Relaxed structures from a DFT study of interstitial He at the coherent twin boundary on (111) in CdTe (F-43m)

They can include metastable forms and reference structures, such as a clean host or a free molecule. Learned potentials proposed many of the starting structures, and made any amorphous part.

A guest at one site (Cd120HeTe120), relaxed in r2SCAN:
241
Lattice="13.9106 -8.0313 0 0 16.0625 0 0 0 37.8799" pbc="T T T"
Te 6.956 -4.015 2.828
Te 11.593 -4.016 2.828
Te 0.001 0 2.828
Te 4.638 0 2.828
Te 9.274 0 2.828
Te 2.319 4.016 2.828
Te 6.956 4.016 2.828
Te 11.593 4.016 2.828
Te 0.001 8.031 2.828
Te 4.637 8.032 2.828
Te 9.275 8.031 2.828
Te 2.319 12.047 2.828
Cd 9.275 -5.354 3.773
Cd 2.319 -1.338 3.774
Cd 6.956 -1.338 3.774
Cd 11.593 -1.338 3.773
Cd 0.001 2.677 3.774
Cd 4.637 2.677 3.774
Cd 9.275 2.677 3.773
Cd 2.319 6.693 3.774
Cd 6.956 6.693 3.773
Cd 11.593 6.693 3.774
Cd 0.001 10.709 3.773
Cd 4.638 10.709 3.773
Te 9.274 -5.355 6.612
Te 2.319 -1.337 6.614
Te 6.957 -1.338 6.613
Te 11.593 -1.338 6.612
Te 0.001 2.677 6.613
Te 4.637 2.677 6.613
Te 9.274 2.677 6.612
Te 2.319 6.694 6.613
Te 6.955 6.694 6.612
Te 11.592 6.693 6.613
Te 0 10.709 6.612
Te 4.638 10.709 6.612
Cd 11.593 -6.692 7.562
Cd 4.637 -2.677 7.563
Cd 9.276 -2.678 7.561
Cd 2.319 1.339 7.568
Cd 6.956 1.339 7.563
Cd 11.593 1.339 7.564
Cd 0.001 5.354 7.562
Cd 4.637 5.354 7.563
Cd 9.273 5.354 7.561
Cd 2.319 9.372 7.561
Cd 6.956 9.37 7.564
Cd 0.001 13.386 7.563
Te 11.592 -6.692 10.407
Te 4.637 -2.676 10.407
Te 9.279 -2.679 10.406
Te 2.318 1.339 10.411
Te 6.955 1.339 10.407
Te 11.592 1.339 10.408
Te 0 5.354 10.407
Te 4.637 5.354 10.407
Te 9.269 5.352 10.406
Te 2.318 9.377 10.406
Te 6.955 9.37 10.409
Te 0 13.386 10.407
Cd 6.959 -1.34 11.343
Cd 2.318 6.698 11.343
Cd 11.589 6.692 11.343
Cd 9.274 -5.356 11.356
Cd 2.318 -1.339 11.359
Cd 11.594 -1.337 11.356
Cd -0.001 2.679 11.36
Cd 4.637 2.678 11.359
Cd 9.273 2.676 11.356
Cd 13.909 2.679 11.356
Cd 6.953 6.694 11.356
Cd 4.638 10.711 11.356
Te 9.277 -5.356 14.195
Te 6.981 -1.353 14.184
Te 2.318 -1.338 14.194
Te 11.596 -1.339 14.195
Te -0.001 2.678 14.195
Te 4.637 2.678 14.194
Te 9.27 2.675 14.195
Te 2.318 6.723 14.184
Te 6.951 6.692 14.195
Te 11.566 6.678 14.184
Te -0.001 10.713 14.195
Te 4.637 10.713 14.195
Cd 11.596 -4.017 15.141
Cd 4.676 -0.022 15.127
Cd 9.283 0.002 15.147
Cd 13.904 0.009 15.147
Cd 6.951 4.014 15.141
Cd 11.588 4.006 15.147
Cd 2.318 4.062 15.127
Cd 4.643 8.04 15.147
Cd 9.263 8.034 15.147
Cd 13.87 8.009 15.127
Cd 6.959 12.038 15.147
Cd 2.318 12.052 15.141
He 2.318 1.339 16.091
Te 13.909 -8.031 17.984
Te 6.956 -4.015 17.985
Te 11.594 -4.017 17.982
Te 4.638 0 17.985
Te 9.275 0 17.985
Te 2.318 4.018 17.984
Te 6.952 4.015 17.982
Te 11.591 4.016 17.985
Te 0 8.033 17.985
Te 4.637 8.033 17.985
Te 9.272 8.031 17.985
Te 2.318 12.05 17.982
Cd 4.638 -2.674 18.93
Cd 9.277 -2.679 18.929
Cd 6.953 1.336 18.93
Cd 11.592 1.339 18.931
Cd 0.003 5.355 18.93
Cd 4.632 5.355 18.93
Cd 9.269 5.352 18.928
Cd 13.908 5.358 18.93
Cd 2.318 9.374 18.928
Cd 6.955 9.371 18.931
Cd 11.594 9.367 18.93
Cd 2.319 1.339 18.979
Te 11.59 -6.692 21.77
Te 4.637 -2.678 21.771
Te 9.273 -2.677 21.769
Te 2.318 1.339 21.803
Te 6.957 1.339 21.77
Te 11.592 1.339 21.771
Te -0.001 5.356 21.77
Te 4.638 5.356 21.771
Te 9.274 5.355 21.769
Te 2.318 9.369 21.769
Te 6.955 9.37 21.771
Te -0.001 13.384 21.771
Cd 9.273 -5.353 22.717
Cd 13.901 -5.349 22.724
Cd 6.955 -1.338 22.716
Cd 11.591 -1.338 22.717
Cd 4.646 2.683 22.724
Cd 9.274 2.679 22.717
Cd 2.318 6.692 22.716
Cd 6.957 6.693 22.717
Cd 11.593 6.693 22.716
Cd 0 10.707 22.717
Cd 4.636 10.707 22.717
Cd 2.318 14.713 22.724
Te 9.273 -5.354 25.556
Te 13.909 -5.353 25.562
Te 6.956 -1.339 25.556
Te 11.592 -1.338 25.556
Te 4.639 2.678 25.562
Te 9.274 2.678 25.556
Te 2.319 6.693 25.556
Te 6.956 6.693 25.556
Te 11.592 6.693 25.556
Te 0 10.708 25.556
Te 4.637 10.708 25.556
Te 2.319 14.722 25.562
Cd 6.955 -4.016 26.507
Cd 11.59 -4.014 26.51
Cd -0.001 -0.001 26.508
Cd 4.638 0 26.508
Cd 9.274 0.001 26.507
Cd 2.319 4.017 26.508
Cd 6.958 4.017 26.51
Cd 11.593 4.016 26.507
Cd 0 8.031 26.507
Cd 4.637 8.031 26.507
Cd 9.274 8.032 26.507
Cd 2.319 12.044 26.51
Te 6.956 -4.016 29.351
Te 11.592 -4.015 29.354
Te 0.001 0 29.352
Te 4.638 0 29.353
Te 9.274 0 29.351
Te 2.319 4.016 29.352
Te 6.957 4.016 29.354
Te 11.593 4.015 29.351
Te 0.001 8.031 29.351
Te 4.638 8.031 29.351
Te 9.275 8.031 29.351
Te 2.319 12.046 29.354
Cd 9.274 -5.355 30.299
Cd 2.319 -1.339 30.298
Cd 6.956 -1.339 30.299
Cd 11.593 -1.338 30.299
Cd 0.001 2.677 30.298
Cd 4.638 2.677 30.298
Cd 9.275 2.677 30.299
Cd 2.319 6.693 30.298
Cd 6.956 6.693 30.299
Cd 11.593 6.692 30.298
Cd 0 10.708 30.299
Cd 4.638 10.708 30.299
Te 9.274 -5.355 33.137
Te 2.319 -1.339 33.137
Te 6.956 -1.339 33.137
Te 11.593 -1.339 33.137
Te 0.001 2.677 33.137
Te 4.638 2.677 33.137
Te 9.275 2.677 33.137
Te 2.319 6.693 33.137
Te 6.956 6.693 33.137
Te 11.593 6.692 33.137
Te 0.001 10.708 33.137
Te 4.638 10.708 33.137
Cd 11.593 -6.693 34.083
Cd 4.638 -2.677 34.083
Cd 9.275 -2.677 34.083
Cd 2.319 1.338 34.083
Cd 6.956 1.338 34.083
Cd 11.593 1.338 34.084
Cd 0.001 5.354 34.083
Cd 4.638 5.354 34.083
Cd 9.274 5.354 34.083
Cd 2.319 9.37 34.083
Cd 6.956 9.37 34.084
Cd 0.001 13.385 34.083
Te 11.593 -6.693 36.922
Te 4.638 -2.677 36.923
Te 9.275 -2.677 36.922
Te 2.319 1.338 36.923
Te 6.956 1.338 36.922
Te 11.593 1.338 36.923
Te 0.001 5.354 36.922
Te 4.638 5.354 36.922
Te 9.274 5.354 36.922
Te 2.319 9.37 36.922
Te 6.956 9.37 36.923
Te 0.001 13.385 36.922
Cd 6.956 -4.016 37.868
Cd 11.593 -4.016 37.869
Cd 0.001 0 37.869
Cd 4.638 0 37.869
Cd 9.275 0 37.868
Cd 2.319 4.016 37.869
Cd 6.956 4.015 37.869
Cd 11.593 4.016 37.868
Cd 0.001 8.031 37.868
Cd 4.638 8.031 37.868
Cd 9.275 8.031 37.868
Cd 2.319 12.047 37.869
